Relaxed structures from a DFT study of Zn on B's site beside a vacancy of N in free-standing monolayer h-BN

They can include metastable forms and reference structures, such as a clean host or a free molecule. Learned potentials proposed many of the starting structures, and made any amorphous part.

A slab (B80N80Zn, charge +2, net moment 2 μB), relaxed in r2SCAN+rVV10:
161
Lattice="22.4948 0 0 -11.2474 19.4811 0 0 0 16" pbc="T T F"
B 10.005 0.001 7.772
B 12.49 0.001 7.751
B 14.972 0 7.802
N 10.004 1.446 7.773
N 12.491 1.446 7.751
N 14.979 1.446 7.799
B 8.761 2.171 7.818
B 11.248 2.17 7.767
B 13.735 2.171 7.777
N 8.756 3.614 7.84
N 11.248 3.615 7.792
N 13.74 3.615 7.798
B 10.002 4.339 7.83
B 12.494 4.339 7.809
B 14.986 4.338 7.841
N 0 14.419 7.846
B -1.246 15.143 7.839
B 1.247 15.143 7.829
N -1.245 16.586 7.803
N 1.245 16.586 7.788
N 3.736 16.587 7.839
B -2.488 17.311 7.824
B 0 17.311 7.776
B 2.489 17.311 7.793
N -2.484 18.756 7.806
N 0 18.756 7.753
N 2.485 18.756 7.768
B 7.524 0 7.855
B 17.445 -0.001 7.922
N 7.517 1.446 7.856
N 17.463 1.446 7.915
B 6.276 2.172 7.919
B 16.22 2.172 7.855
N 6.263 3.614 7.929
N 16.233 3.614 7.866
B 7.51 4.338 7.894
B 17.478 4.337 7.924
N 7.506 5.78 7.922
N 10.001 5.782 7.87
N 12.495 5.782 7.851
N 14.99 5.78 7.873
N 17.488 5.775 7.936
B 8.753 6.503 7.914
B 11.248 6.505 7.882
B 13.743 6.504 7.88
B 16.239 6.5 7.915
N 11.248 7.948 7.933
N 13.744 7.946 7.926
N 16.243 7.941 7.941
B 14.994 8.665 7.95
N -3.745 12.258 7.944
N -1.248 12.254 7.914
N 1.249 12.254 7.914
N 3.746 12.257 7.943
B -2.495 12.977 7.911
B 0 12.976 7.89
B 2.496 12.977 7.906
N -2.494 14.421 7.879
N 2.495 14.42 7.863
N 4.99 14.423 7.931
B -3.74 15.144 7.902
B 3.741 15.143 7.875
N -3.735 16.587 7.878
B -4.976 17.312 7.928
B 4.977 17.312 7.879
N -4.962 18.756 7.915
N 4.964 18.755 7.856
B 5.052 -0.001 7.983
N 5.033 1.446 7.98
B 3.796 2.176 8.042
B 18.7 2.176 7.986
N 3.768 3.611 8.033
N 18.728 3.611 7.979
B 5.018 4.336 7.984
B 19.976 4.323 8.032
N -2.503 5.759 8.017
N 5.008 5.775 7.99
B -1.252 6.479 8.034
B 3.756 6.489 8.019
B 6.257 6.499 7.965
B 18.74 6.489 7.976
N -3.75 7.93 7.974
N -1.249 7.92 8.009
N 1.25 7.92 8.023
N 3.751 7.93 8.01
N 6.253 7.941 7.982
N 8.751 7.946 7.954
B -2.499 8.647 7.984
B 0 8.644 8.003
B 2.5 8.647 8.006
B 5.001 8.656 7.996
B 7.502 8.665 7.98
B 9.999 8.669 7.965
B 12.497 8.669 7.953
B 17.495 8.656 7.961
N -4.998 10.098 7.969
N -2.498 10.09 7.965
N 0 10.086 7.969
N 2.499 10.09 7.978
N 4.999 10.098 7.991
N 7.501 10.108 8.004
N 9.999 10.113 8.009
N 12.497 10.113 8.001
N 14.995 10.108 7.984
B -6.247 10.823 7.983
B -3.747 10.814 7.96
B -1.248 10.81 7.95
B 1.249 10.81 7.955
B 3.747 10.814 7.972
B 6.248 10.823 7.998
B 8.749 10.833 8.022
B 11.248 10.835 8.028
B 13.747 10.833 8.012
N -6.246 12.266 7.996
N 6.246 12.266 7.995
N 8.749 12.277 8.048
N 13.747 12.277 8.048
B -7.494 12.99 8.032
B -4.993 12.981 7.965
B 4.994 12.981 7.957
B 7.494 12.99 8.025
N -7.49 14.432 8.048
N -4.989 14.424 7.955
N 7.49 14.433 8.027
B -6.235 15.145 8.001
B 6.236 15.145 7.97
N -6.225 16.588 7.998
N 6.226 16.588 7.953
B 7.469 17.31 8.021
N 7.427 18.753 8.008
N 2.551 1.443 8.118
N 19.945 1.443 8.075
B 1.327 2.17 8.149
B 21.167 2.17 8.126
N -1.255 3.58 8.095
N 1.254 3.58 8.116
B 0 4.314 8.098
B 2.519 4.323 8.07
N 0 5.747 8.066
N 2.504 5.759 8.051
B 1.252 6.48 8.05
N 11.248 12.282 8.069
B 9.997 13.004 8.077
B 12.499 13.004 8.079
N 9.997 14.451 8.107
N 12.498 14.451 8.115
B -8.737 15.161 8.098
B 8.737 15.161 8.078
B 11.248 15.185 8.137
N -8.727 16.599 8.123
N 8.727 16.599 8.093
B -7.468 17.31 8.065
N -7.425 18.753 8.061
B -8.661 19.459 8.143
B 8.661 19.458 8.101
Zn -0.001 0.545 8.249
N 11.247 16.634 8.181
B -9.972 17.351 8.188
B 9.972 17.351 8.17
N -9.877 18.767 8.238
N 9.876 18.768 8.213

A slab (B80N80Zn, charge +1, net moment 1 μB), relaxed in r2SCAN+rVV10:
161
Lattice="22.4948 0 0 -11.2474 19.4811 0 0 0 16" pbc="T T F"
B 7.525 0.001 7.832
B 10.007 0.001 7.829
N 7.519 1.446 7.83
N 10.005 1.445 7.828
B 8.761 2.171 7.83
B 11.248 2.171 7.848
N 8.757 3.615 7.842
N -1.244 16.586 7.849
B -2.488 17.311 7.84
N -2.483 18.756 7.825
N 0.001 18.756 7.843
B 5.05 -0.001 7.885
B 12.489 0.001 7.866
B 14.97 0.001 7.933
N 5.034 1.446 7.883
N 12.491 1.445 7.866
N 14.977 1.446 7.931
B 3.798 2.175 7.931
B 6.278 2.171 7.856
B 13.734 2.17 7.898
N 3.768 3.611 7.932
N 6.264 3.614 7.866
N 11.248 3.615 7.857
N 13.739 3.614 7.903
B 5.019 4.337 7.901
B 7.512 4.339 7.86
B 10.003 4.338 7.856
B 12.493 4.338 7.885
B 14.984 4.339 7.933
N 5.008 5.775 7.911
N 7.506 5.78 7.879
N 10.001 5.782 7.876
N 12.495 5.782 7.899
N 14.99 5.78 7.936
B 3.756 6.49 7.939
B 6.258 6.5 7.902
B 8.753 6.504 7.887
B 11.248 6.506 7.896
B 13.743 6.503 7.922
N 3.751 7.929 7.941
N 6.253 7.941 7.919
N 8.752 7.946 7.911
N 11.248 7.948 7.918
N 13.744 7.946 7.934
B 5.001 8.656 7.934
B 7.502 8.667 7.925
B 10 8.67 7.926
B 12.495 8.67 7.934
B 14.994 8.667 7.946
N -4.998 10.098 7.947
N -2.498 10.089 7.946
N 0.001 10.085 7.946
N 2.499 10.089 7.945
N 4.999 10.098 7.944
N 7.501 10.108 7.947
B -6.248 10.823 7.946
B -3.747 10.816 7.938
B -1.248 10.81 7.936
B 1.249 10.81 7.938
B 3.748 10.816 7.944
N -6.246 12.266 7.939
N -3.745 12.257 7.919
N -1.248 12.253 7.914
N 1.249 12.253 7.924
N 3.746 12.257 7.944
B -4.993 12.98 7.92
B -2.496 12.977 7.904
B 0.001 12.977 7.908
B 2.497 12.977 7.929
N -4.99 14.423 7.902
N -2.494 14.42 7.88
N 0.001 14.419 7.888
N 2.495 14.42 7.919
B -6.237 15.145 7.92
B -3.739 15.145 7.878
B -1.245 15.143 7.871
B 1.246 15.143 7.894
B 3.74 15.145 7.94
N -6.226 16.588 7.905
N -3.734 16.587 7.855
N 1.245 16.586 7.88
N 3.735 16.587 7.937
B -7.469 17.312 7.945
B -4.976 17.311 7.868
B 0.001 17.312 7.855
B 2.489 17.311 7.903
N -7.426 18.754 7.933
N -4.962 18.756 7.851
N 2.484 18.756 7.897
B 17.445 -0.001 8.017
N 2.552 1.443 7.99
N 17.461 1.446 8.012
B 1.328 2.165 8.041
B 16.217 2.171 7.969
B 18.697 2.175 8.045
N 1.255 3.578 8.022
N 16.231 3.614 7.964
N 18.727 3.611 8.026
B 0.001 4.311 8.034
B 2.519 4.321 7.972
B 17.477 4.337 7.989
B 19.977 4.322 8.035
N 0.001 5.745 8.008
N -2.502 5.758 8.01
N 2.504 5.758 7.965
N 17.488 5.775 7.978
B -1.252 6.479 8.001
B 1.253 6.479 7.981
B 16.238 6.5 7.956
B 18.74 6.49 7.987
N -3.75 7.929 7.971
N -1.249 7.918 7.978
N 1.25 7.918 7.967
N 16.243 7.941 7.953
B -2.5 8.647 7.966
B 0.001 8.644 7.965
B 2.501 8.647 7.951
B 17.495 8.656 7.958
N 9.999 10.114 7.952
N 12.497 10.114 7.953
N 14.995 10.108 7.95
B 6.249 10.823 7.953
B 8.749 10.833 7.962
B 11.248 10.839 7.964
B 13.747 10.833 7.957
N 6.247 12.266 7.968
N 8.75 12.277 7.987
N 11.248 12.281 7.989
N 13.746 12.278 7.969
B -7.494 12.992 7.954
B 4.994 12.98 7.959
B 7.495 12.992 7.989
B 10 13.004 8.004
B 12.496 13.005 7.99
N -7.49 14.433 7.953
N 4.991 14.423 7.965
N 7.491 14.433 8.011
N 9.998 14.45 8.036
N 12.498 14.451 8.011
B 6.238 15.145 7.996
B -8.738 15.16 7.988
B 8.739 15.16 8.042
B 11.248 15.19 8.045
N -8.729 16.6 7.996
N 6.227 16.588 8.009
B 4.976 17.311 7.973
N 4.962 18.756 7.973
B -8.663 19.456 8.002
N 19.944 1.443 8.096
B 21.169 2.165 8.098
N -1.253 3.578 8.062
N 8.73 16.6 8.075
N 11.248 16.633 8.082
B 7.469 17.311 8.054
B -9.979 17.351 8.059
B 9.981 17.35 8.115
N -9.88 18.769 8.089
N 7.426 18.754 8.065
B 8.663 19.456 8.116
Zn 0.002 0.543 8.151
N 9.883 18.769 8.175

A slab (B80N80Zn), relaxed in r2SCAN+rVV10:
161
Lattice="22.4948 0 0 -11.2474 19.4811 0 0 0 16" pbc="T T F"
N 9.882 18.772 7.842
Zn 0.001 0.539 7.869
N 19.94 1.445 7.918
B 21.167 2.159 7.917
B 11.248 15.193 7.948
N 8.727 16.601 7.929
N 11.248 16.636 7.909
B -9.978 17.359 7.923
B 9.979 17.358 7.888
N -9.88 18.773 7.897
N 7.425 18.752 7.945
B 8.668 19.453 7.896
N 2.555 1.445 7.983
N 17.459 1.446 7.997
B 1.329 2.158 7.952
B 3.798 2.172 8.037
B 16.219 2.17 8.039
B 18.697 2.172 7.966
N -1.254 3.576 7.951
N 1.255 3.576 7.975
N 3.769 3.611 8.043
N 16.231 3.614 8.045
N 18.726 3.611 7.987
B 0 4.306 7.973
B 2.517 4.319 8.015
B 17.476 4.336 8.021
B 19.978 4.319 7.979
N 0 5.743 8
N -2.503 5.757 8.003
N 2.503 5.757 8.029
N 17.488 5.775 8.032
B -1.252 6.477 8.012
B 1.252 6.476 8.023
B 18.74 6.488 8.025
N -3.75 7.929 8.04
N -1.249 7.917 8.035
N 1.25 7.917 8.042
B -2.5 8.646 8.046
B 0 8.642 8.048
B 17.494 8.657 8.05
N 9.999 10.115 8.043
N 12.496 10.115 8.042
N 14.995 10.109 8.049
B 6.249 10.825 8.05
B 8.75 10.837 8.035
B 11.248 10.842 8.03
B 13.746 10.837 8.038
N 6.246 12.266 8.037
N 8.749 12.279 8.011
N 11.248 12.283 8.004
N 13.747 12.279 8.023
B -7.495 12.994 8.037
B 7.496 12.994 8.014
B 9.999 13.011 7.992
B 12.497 13.011 8.001
N -7.489 14.433 8.031
N 4.988 14.422 8.045
N 7.49 14.433 7.994
N 9.997 14.452 7.961
N 12.498 14.452 7.977
B 6.237 15.146 8.012
B -8.74 15.166 7.995
B 8.74 15.166 7.96
N -8.726 16.602 7.979
N 6.223 16.586 8
B -7.471 17.309 8.024
B 4.978 17.309 8.036
B 7.471 17.309 7.955
N -7.425 18.752 8.029
N 4.961 18.755 8.036
B -8.668 19.453 7.968
B 6.199 19.478 7.992
B 7.524 -0.001 8.139
B 12.49 0 8.134
B 14.971 -0.001 8.075
N 5.036 1.446 8.078
N 7.519 1.445 8.139
N 12.491 1.445 8.133
N 14.976 1.445 8.076
B 6.276 2.17 8.11
B 8.761 2.17 8.146
B 11.248 2.17 8.143
B 13.734 2.17 8.105
N 6.264 3.614 8.104
N 8.757 3.615 8.135
N 11.248 3.615 8.132
N 13.739 3.615 8.1
B 5.019 4.336 8.075
B 7.511 4.338 8.116
B 10.002 4.339 8.128
B 12.493 4.339 8.112
B 14.984 4.338 8.072
N 5.008 5.775 8.072
N 7.506 5.78 8.102
N 10.001 5.782 8.11
N 12.495 5.782 8.098
N 14.99 5.78 8.068
B 3.756 6.488 8.053
B 6.257 6.501 8.083
B 8.753 6.505 8.099
B 11.248 6.507 8.096
B 13.742 6.505 8.078
B 16.238 6.501 8.051
N 3.751 7.929 8.058
N 6.253 7.941 8.073
N 8.751 7.947 8.079
N 11.248 7.949 8.076
N 13.744 7.947 8.066
N 16.243 7.941 8.052
B 2.5 8.646 8.055
B 5.001 8.657 8.064
B 7.502 8.668 8.068
B 10 8.673 8.067
B 12.496 8.673 8.062
B 14.993 8.668 8.055
N -4.998 10.097 8.058
N -2.498 10.087 8.066
N 0 10.084 8.069
N 2.498 10.088 8.066
N 4.999 10.098 8.06
N 7.5 10.109 8.051
B -6.248 10.825 8.054
B -3.747 10.815 8.07
B -1.249 10.809 8.078
B 1.249 10.809 8.076
B 3.748 10.815 8.065
N -6.245 12.266 8.056
N -3.745 12.256 8.085
N -1.248 12.251 8.098
N 1.248 12.251 8.091
N 3.745 12.256 8.068
B -4.994 12.981 8.076
B -2.496 12.976 8.102
B 0 12.975 8.104
B 2.496 12.976 8.085
B 4.994 12.981 8.05
N -4.988 14.422 8.088
N -2.493 14.418 8.121
N 0 14.417 8.122
N 2.493 14.418 8.093
B -6.237 15.146 8.062
B -3.74 15.142 8.113
B -1.246 15.141 8.132
B 1.247 15.141 8.115
B 3.74 15.143 8.071
N -6.224 16.586 8.068
N -3.733 16.586 8.128
N -1.244 16.585 8.148
N 1.245 16.585 8.127
N 3.733 16.586 8.073
B -4.979 17.309 8.105
B -2.489 17.31 8.147
B 0 17.31 8.145
B 2.489 17.31 8.105
N -4.962 18.755 8.115
N 2.483 18.755 8.109
B -6.199 19.478 8.076
B 10.006 0 8.158
N 10.005 1.445 8.156
N -2.483 18.755 8.156
N 0.001 18.755 8.153

A slab (B80N80Zn), relaxed in HSE06:
161
Lattice="22.4557 0 0 -11.2278 19.4472 0 0 0 16" pbc="T T F"
Zn 0 0.513 7.926
N -9.855 18.729 7.932
N 9.855 18.729 7.922
B 7.511 0 8.036
N 2.539 1.445 7.985
N 5.023 1.445 8.018
N 7.505 1.444 8.039
N 19.917 1.445 7.994
B 1.318 2.165 7.979
B 3.785 2.169 8.008
B 6.263 2.166 8.032
B 8.745 2.167 8.049
B 18.671 2.169 8.03
B 21.137 2.166 7.981
N -1.251 3.578 8.002
N 1.251 3.578 7.998
N 3.76 3.606 8.018
N 6.252 3.608 8.037
N 18.696 3.606 8.04
B 0 4.307 8.005
B 2.512 4.316 8.014
B 5.009 4.329 8.032
B 7.497 4.33 8.046
B 19.943 4.316 8.026
N 0 5.739 8.021
N -2.498 5.751 8.035
N 2.499 5.751 8.025
N 4.998 5.766 8.038
N 7.492 5.77 8.05
B -1.25 6.47 8.031
B 1.251 6.47 8.026
B 3.749 6.479 8.035
B 6.246 6.489 8.046
B 18.707 6.479 8.049
N -3.744 7.917 8.049
N -1.247 7.907 8.037
N 1.248 7.907 8.034
N 3.744 7.917 8.041
N 6.241 7.927 8.05
B -2.496 8.634 8.042
B 0 8.63 8.036
B 2.496 8.634 8.04
B 4.993 8.643 8.047
N -4.989 10.08 8.049
N -2.493 10.072 8.042
N 0 10.069 8.039
N 2.494 10.072 8.044
B -6.237 10.806 8.047
B -3.741 10.797 8.043
B -1.247 10.792 8.04
B 1.247 10.792 8.043
B 3.741 10.797 8.05
B 8.734 10.817 8.05
B 11.228 10.821 8.047
B 13.722 10.817 8.048
N -6.234 12.243 8.038
N -3.738 12.235 8.038
N -1.245 12.231 8.04
N 1.246 12.231 8.047
N 8.733 12.256 8.042
N 11.228 12.26 8.034
N 13.723 12.256 8.036
B -7.482 12.969 8.031
B -4.985 12.959 8.035
B -2.491 12.955 8.038
B 0 12.953 8.044
B 7.482 12.969 8.045
B 9.981 12.986 8.029
B 12.475 12.986 8.025
N -7.475 14.406 8.018
N -4.978 14.397 8.029
N -2.488 14.394 8.037
N 0 14.393 8.047
N 7.475 14.406 8.039
N 9.979 14.424 8.01
N 12.476 14.424 8.005
B -8.723 15.135 8.002
B -6.225 15.119 8.02
B -3.733 15.117 8.032
B -1.244 15.116 8.043
B 6.225 15.119 8.049
B 8.724 15.135 8.016
B 11.228 15.163 7.991
N -8.709 16.567 7.984
N -6.211 16.557 8.014
N -3.726 16.557 8.031
N -1.242 16.557 8.046
N 6.212 16.557 8.049
N 8.709 16.567 7.999
N 11.228 16.602 7.96
B -9.958 17.32 7.955
B -7.458 17.277 7.997
B -4.969 17.279 8.024
B -2.484 17.281 8.04
B 7.458 17.277 8.023
B 9.958 17.32 7.956
N -7.41 18.719 7.997
N -4.952 18.723 8.025
N -2.478 18.723 8.042
N 7.411 18.719 8.023
B -8.653 19.417 7.97
B -6.187 19.444 8.014
B 8.653 19.417 7.977
B 9.988 0.001 8.053
B 12.468 0.001 8.07
B 14.945 0 8.076
N 9.987 1.443 8.056
N 12.469 1.443 8.073
N 14.952 1.444 8.078
N 17.433 1.445 8.053
B 11.228 2.167 8.066
B 13.711 2.167 8.077
B 16.193 2.166 8.069
N 8.741 3.609 8.052
N 11.228 3.609 8.067
N 13.715 3.609 8.077
N 16.204 3.608 8.07
B 9.984 4.331 8.06
B 12.472 4.331 8.072
B 14.959 4.33 8.074
B 17.447 4.329 8.058
N 9.983 5.772 8.061
N 12.473 5.772 8.071
N 14.964 5.77 8.072
N 17.458 5.766 8.059
B 8.738 6.493 8.056
B 11.228 6.495 8.065
B 13.718 6.494 8.071
B 16.21 6.49 8.066
N 8.736 7.933 8.056
N 11.228 7.935 8.062
N 13.72 7.933 8.066
N 16.215 7.927 8.062
B 17.463 8.643 8.054
B 7.489 8.652 8.053
B 9.982 8.657 8.058
B 12.474 8.657 8.061
B 14.967 8.652 8.061
N 4.99 10.08 8.051
N 7.487 10.09 8.053
N 9.981 10.096 8.052
N 12.475 10.096 8.054
N 14.969 10.091 8.054
B 6.237 10.806 8.052
N 3.738 12.235 8.054
N 6.234 12.243 8.053
B 2.492 12.955 8.053
B 4.985 12.959 8.055
N 2.489 14.394 8.058
N 4.979 14.397 8.058
B 1.244 15.116 8.056
B 3.734 15.117 8.062
N 1.242 16.557 8.062
N 3.726 16.557 8.069
B 0 17.281 8.056
B 2.484 17.281 8.069
B 4.97 17.279 8.064
N 0 18.723 8.06
N 2.479 18.723 8.075
N 4.952 18.723 8.07
B 6.188 19.445 8.051

A slab (B80N80Zn, charge +1, net moment 1 μB), relaxed in HSE06:
161
Lattice="22.4557 0 0 -11.2278 19.4472 0 0 0 16" pbc="T T F"
Zn 0.009 0.516 7.619
N 9.847 18.702 7.727
N -9.86 18.711 7.791
N 11.226 16.584 7.928
B -9.959 17.298 7.919
B 9.961 17.277 7.893
B 1.316 2.197 7.967
B 21.158 2.19 7.954
N -1.246 3.59 8.01
N 1.249 3.595 8.013
B 0.001 4.331 8.024
B 11.23 15.14 8.018
N 8.717 16.558 8.02
B -8.667 19.42 8.018
B 8.656 19.427 8
N 2.511 1.443 8.063
N 19.949 1.439 8.057
B 2.515 4.329 8.106
B 19.946 4.326 8.109
N -2.496 5.756 8.136
N 0.001 5.753 8.08
N 2.498 5.759 8.131
B -1.251 6.483 8.12
B 1.253 6.483 8.117
N 11.228 12.25 8.142
B 9.982 12.966 8.118
B 12.475 12.97 8.128
N 7.479 14.401 8.136
N 9.98 14.413 8.057
N 12.475 14.413 8.07
B -8.726 15.121 8.092
B 8.724 15.115 8.068
N -8.72 16.563 8.052
B -7.464 17.279 8.142
B 7.463 17.274 8.112
N 7.435 18.722 8.142
B 17.427 0.001 8.235
N 17.455 1.443 8.25
B 3.771 2.171 8.176
B 18.689 2.171 8.176
N 3.75 3.605 8.175
N 18.709 3.602 8.18
B 5.004 4.329 8.234
B 17.454 4.328 8.237
N 4.995 5.764 8.224
N 17.463 5.763 8.23
B 3.751 6.485 8.183
B 18.707 6.484 8.191
N -3.743 7.919 8.203
N -1.247 7.915 8.158
N 1.248 7.916 8.153
N 3.744 7.92 8.192
N 6.24 7.925 8.235
N 16.217 7.924 8.245
B -2.497 8.641 8.192
B 0 8.64 8.169
B 2.498 8.641 8.182
B 4.994 8.643 8.213
B 7.489 8.646 8.236
B 9.982 8.647 8.247
B 14.968 8.647 8.247
B 17.463 8.643 8.227
N -4.99 10.081 8.23
N -2.494 10.078 8.217
N 0 10.077 8.203
N 2.495 10.078 8.204
N 4.991 10.081 8.211
N 7.487 10.086 8.211
N 9.982 10.088 8.208
N 12.475 10.088 8.214
N 14.969 10.086 8.227
B -6.238 10.803 8.226
B -3.742 10.801 8.233
B -1.247 10.799 8.225
B 1.248 10.799 8.217
B 3.743 10.8 8.214
B 6.239 10.801 8.206
B 8.734 10.806 8.191
B 11.229 10.808 8.189
B 13.722 10.807 8.205
N -6.237 12.243 8.22
N 1.247 12.239 8.248
N 3.741 12.24 8.229
N 6.236 12.242 8.194
N 8.734 12.248 8.153
N 13.722 12.249 8.171
B -7.483 12.963 8.186
B -4.988 12.96 8.242
B 4.987 12.958 8.216
B 7.483 12.96 8.16
N -7.481 14.404 8.165
N 4.986 14.4 8.226
B -6.231 15.119 8.214
B 6.23 15.114 8.184
N -6.226 16.561 8.223
N 6.227 16.561 8.194
N -7.436 18.723 8.164
B 5.024 0 8.252
B 7.501 0.002 8.345
B 14.953 0.002 8.333
N 5.003 1.445 8.256
N 7.493 1.444 8.347
N 14.964 1.443 8.339
B 6.252 2.167 8.303
B 16.203 2.167 8.298
N 6.244 3.606 8.291
N 8.736 3.606 8.347
N 13.721 3.605 8.345
N 16.214 3.605 8.29
B 7.493 4.328 8.312
B 9.983 4.327 8.345
B 12.473 4.328 8.344
B 14.964 4.328 8.312
N 7.489 5.766 8.289
N 9.982 5.767 8.318
N 12.475 5.767 8.318
N 14.969 5.766 8.291
B 6.245 6.487 8.251
B 8.737 6.488 8.291
B 11.228 6.488 8.304
B 13.72 6.488 8.293
B 16.212 6.487 8.257
N 8.735 7.927 8.26
N 11.229 7.928 8.269
N 13.722 7.927 8.265
B 12.475 8.648 8.251
N -3.741 12.24 8.251
N -1.247 12.239 8.256
B -2.494 12.96 8.269
B 0 12.96 8.27
B 2.494 12.959 8.253
N -4.986 14.401 8.254
N -2.493 14.401 8.297
N 0 14.4 8.303
N 2.494 14.401 8.281
B -3.738 15.122 8.291
B -1.246 15.122 8.318
B 1.245 15.122 8.311
B 3.737 15.12 8.269
N -3.736 16.563 8.317
N -1.245 16.562 8.348
N 1.246 16.562 8.341
N 3.737 16.563 8.297
B -4.977 17.283 8.287
B -2.489 17.284 8.348
B 2.488 17.284 8.335
B 4.975 17.284 8.265
N -4.97 18.726 8.309
N 4.969 18.726 8.291
B 9.985 0.002 8.38
B 12.47 0.002 8.376
N 9.983 1.443 8.381
N 12.474 1.443 8.379
B 8.739 2.166 8.362
B 11.228 2.166 8.378
B 13.716 2.166 8.358
N 11.229 3.606 8.362
B 0 17.285 8.359
N -2.487 18.726 8.366
N 0 18.726 8.379
N 2.487 18.726 8.357

A slab (B80N80Zn, charge +2), relaxed in HSE06:
161
Lattice="22.4557 0 0 -11.2278 19.4472 0 0 0 16" pbc="T T F"
Zn 0.001 0.513 7.657
N -9.847 18.72 7.734
N 9.85 18.72 7.718
N 11.229 16.596 7.842
B -9.958 17.307 7.837
B 9.959 17.307 7.828
N 19.926 1.441 7.93
B 1.314 2.177 7.885
B 21.143 2.177 7.872
N -1.249 3.582 7.928
N 1.251 3.582 7.94
B 11.228 15.159 7.926
N 8.714 16.565 7.949
B -8.648 19.42 7.916
B 8.649 19.42 7.892
N 2.53 1.441 7.954
B 18.678 2.171 8.042
B 0.001 4.318 7.951
B 2.514 4.32 8.027
B 19.943 4.32 8.005
N 0.001 5.744 8.009
N -2.498 5.753 8.041
B -1.249 6.474 8.042
N 11.228 12.256 8.046
B 9.983 12.976 8.032
B 12.473 12.976 8.03
N 9.98 14.421 7.974
N 12.476 14.421 7.976
B -8.721 15.127 8.001
B 8.722 15.127 7.995
N -8.713 16.565 7.962
B -7.457 17.282 8.047
B 7.458 17.282 8.027
N 7.418 18.722 8.029
B 17.421 -0.001 8.124
N 17.442 1.443 8.124
B 3.778 2.171 8.072
N 3.755 3.604 8.085
N 18.701 3.604 8.055
B 5.004 4.328 8.149
B 17.452 4.328 8.118
N 2.499 5.753 8.06
N 4.997 5.764 8.148
N 17.46 5.764 8.118
B 1.25 6.474 8.052
B 3.749 6.481 8.114
B 16.211 6.486 8.148
B 18.708 6.481 8.089
N -3.743 7.917 8.11
N -1.247 7.91 8.088
N 1.248 7.91 8.097
N 3.744 7.917 8.132
N 16.215 7.926 8.139
B -4.99 8.641 8.129
B -2.496 8.635 8.115
B 0.001 8.635 8.112
B 2.497 8.635 8.129
B 14.969 8.65 8.142
N -4.99 10.081 8.14
N 7.487 10.089 8.139
N 9.982 10.093 8.119
N 12.475 10.093 8.112
N 14.969 10.089 8.123
B -6.238 10.802 8.131
B 6.239 10.803 8.146
B 8.733 10.81 8.111
B 11.228 10.817 8.092
B 13.724 10.81 8.102
N -6.235 12.244 8.13
N 6.236 12.244 8.138
N 8.734 12.253 8.076
N 13.722 12.253 8.071
B -7.481 12.968 8.091
B 7.482 12.968 8.094
N -7.477 14.405 8.074
N 7.478 14.405 8.07
B -6.229 15.117 8.131
B 6.23 15.117 8.123
N -6.219 16.56 8.137
N 6.22 16.56 8.119
N -7.418 18.721 8.056
B 5.035 -0.001 8.154
N 5.015 1.443 8.157
N 14.958 1.443 8.248
B 6.26 2.166 8.218
B 16.196 2.166 8.186
N 6.248 3.606 8.207
N 16.208 3.606 8.174
B 7.494 4.33 8.234
B 14.962 4.33 8.207
N 7.49 5.768 8.211
N 9.982 5.77 8.236
N 12.474 5.77 8.225
N 14.966 5.768 8.184
B 6.246 6.486 8.176
B 8.735 6.489 8.21
B 11.228 6.493 8.214
B 13.721 6.489 8.192
N 6.241 7.926 8.164
N 8.736 7.93 8.178
N 11.228 7.931 8.175
N 13.721 7.93 8.161
B 4.991 8.641 8.152
B 7.488 8.65 8.162
B 9.983 8.651 8.158
B 12.473 8.651 8.151
N -2.494 10.075 8.151
N 0 10.072 8.158
N 2.495 10.075 8.162
N 4.991 10.081 8.158
B -3.74 10.799 8.159
B -1.245 10.794 8.175
B 1.246 10.794 8.18
B 3.741 10.799 8.171
N -3.74 12.238 8.185
N -1.246 12.235 8.217
N 1.247 12.235 8.22
N 3.741 12.238 8.192
B -4.984 12.958 8.166
B -2.494 12.956 8.221
B 0 12.958 8.241
B 2.495 12.956 8.224
B 4.985 12.958 8.171
N -4.983 14.399 8.183
N 4.984 14.4 8.179
B -3.735 15.121 8.236
B 3.736 15.122 8.23
N 3.732 16.56 8.248
B -4.969 17.283 8.213
B 4.97 17.283 8.194
N -4.959 18.724 8.23
N 4.959 18.724 8.203
B 7.507 0.003 8.28
B 9.989 0.001 8.335
B 12.468 0.001 8.326
B 14.949 0.003 8.256
N 7.499 1.443 8.276
N 9.985 1.443 8.327
N 12.472 1.443 8.317
B 8.741 2.165 8.297
B 11.228 2.168 8.316
B 13.715 2.165 8.277
N 8.739 3.607 8.275
N 11.228 3.607 8.29
N 13.718 3.607 8.254
B 9.985 4.328 8.27
B 12.471 4.328 8.26
N -2.492 14.398 8.255
N 0.001 14.397 8.28
N 2.493 14.398 8.254
B -1.243 15.119 8.288
B 1.244 15.119 8.286
N -3.731 16.56 8.261
N -1.243 16.559 8.318
N 1.244 16.56 8.314
B -2.487 17.282 8.304
B 0.001 17.284 8.33
B 2.488 17.282 8.293
N -2.482 18.724 8.318
N 0.001 18.725 8.343
N 2.483 18.724 8.302
